Relaxed structures: MoVS2Se2

One point defect at a time was put into MoVS2Se2: Se-on-S antisite; Mo-on-Se antisite. The perfect cell has 24 atoms. Its lattice was held, and the atoms relaxed.

MoVS2Se2 (P-6m2), spin-polarized, relaxed in r2SCAN+rVV10:
{"group": "P-6m2", "cell": {"a": 3.247, "c": 12.574}, "sites": [["Mo", "1b", 0, 0, 0.5], ["S", "2g", 0, 0, 0.1163], ["Se", "2i", "2/3", "1/3", 0.3666], ["V", "1e", "2/3", "1/3", 0]]}

A neutral Se-on-S antisite in MoVS2Se2 (P-6m2), 24-atom cell, spin-polarized, relaxed in r2SCAN+rVV10 (doubtful: the result may have an error that comes from the set-up or the analysis):
{"group": "P3m1", "cell": {"a": 6.495, "c": 12.574}, "sites": [["Mo", "1a", 0, 0, 0.5011], ["Mo", "3d", 0.5001, 0.0002, 0.5015], ["S", "1a", 0, 0, 0.8846], ["S", "3d", 0.0002, 0.5001, 0.1139], ["S", "3d", 0.5001, 0.0001, 0.8808], ["Se", "1a", 0, 0, 0.1262], ["Se", "1c", "2/3", "1/3", 0.3678], ["Se", "1c", "2/3", "1/3", 0.6347], ["Se", "3d", 0.1665, 0.333, 0.6346], ["Se", "3d", 0.167, 0.334, 0.3681], ["V", "1c", "2/3", "1/3", 0.9976], ["V", "3d", 0.1687, 0.3373, 0.997]]}

A neutral Se-on-S antisite in MoVS2Se2 (P-6m2), 24-atom cell, spin-polarized, relaxed in rVV10 (doubtful: the result may have an error that comes from the set-up or the analysis):
{"group": "P3m1", "cell": {"a": 6.582, "c": 12.518}, "sites": [["Mo", "1a", 0, 0, 0.5013], ["Mo", "3d", 0.5001, 0.0003, 0.5017], ["S", "1a", 0, 0, 0.8837], ["S", "3d", 0.0001, 0.5001, 0.115], ["S", "3d", 0.5002, 0.0004, 0.8792], ["Se", "1a", 0, 0, 0.1279], ["Se", "1c", "2/3", "1/3", 0.3649], ["Se", "1c", "2/3", "1/3", 0.638], ["Se", "3d", 0.1665, 0.3329, 0.6379], ["Se", "3d", 0.1671, 0.3341, 0.3653], ["V", "1c", "2/3", "1/3", 0.9974], ["V", "3d", 0.1692, 0.3383, 0.9965]]}

A neutral Mo-on-Se antisite in MoVS2Se2 (P-6m2), 24-atom cell, spin-polarized, relaxed in r2SCAN+rVV10 (doubtful):
{"group": "P3m1", "cell": {"a": 6.495, "c": 12.574}, "sites": [["Mo", "1a", 0, 0, 0.2616], ["Mo", "1b", "1/3", "2/3", 0.4925], ["Mo", "3d", 0.3226, 0.1613, 0.4903], ["S", "1b", "1/3", "2/3", 0.1336], ["S", "1b", "1/3", "2/3", 0.8977], ["S", "3d", 0.3285, 0.1642, 0.1322], ["S", "3d", 0.3367, 0.1684, 0.9029], ["Se", "1a", 0, 0, 0.626], ["Se", "3d", 0.0053, 0.5027, 0.3586], ["Se", "3d", 0.5032, 0.0064, 0.6234], ["V", "1a", 0, 0, 0.0162], ["V", "3d", 0.0131, 0.5066, 0.0167]]}

A neutral Mo-on-Se antisite in MoVS2Se2 (P-6m2), 24-atom cell, spin-polarized, relaxed in rVV10 (doubtful: the result may have an error that comes from the set-up or the analysis):
{"group": "P3m1", "cell": {"a": 6.582, "c": 12.518}, "sites": [["Mo", "1a", 0, 0, 0.2591], ["Mo", "1b", "1/3", "2/3", 0.4949], ["Mo", "3d", 0.3213, 0.1607, 0.4915], ["S", "1b", "1/3", "2/3", 0.1322], ["S", "1b", "1/3", "2/3", 0.8949], ["S", "3d", 0.327, 0.1635, 0.1324], ["S", "3d", 0.3349, 0.1674, 0.8989], ["Se", "1a", 0, 0, 0.6312], ["Se", "3d", 0.0062, 0.5031, 0.3578], ["Se", "3d", 0.5033, 0.0067, 0.6282], ["V", "1a", 0, 0, 0.0152], ["V", "3d", 0.0103, 0.5052, 0.0153]]}
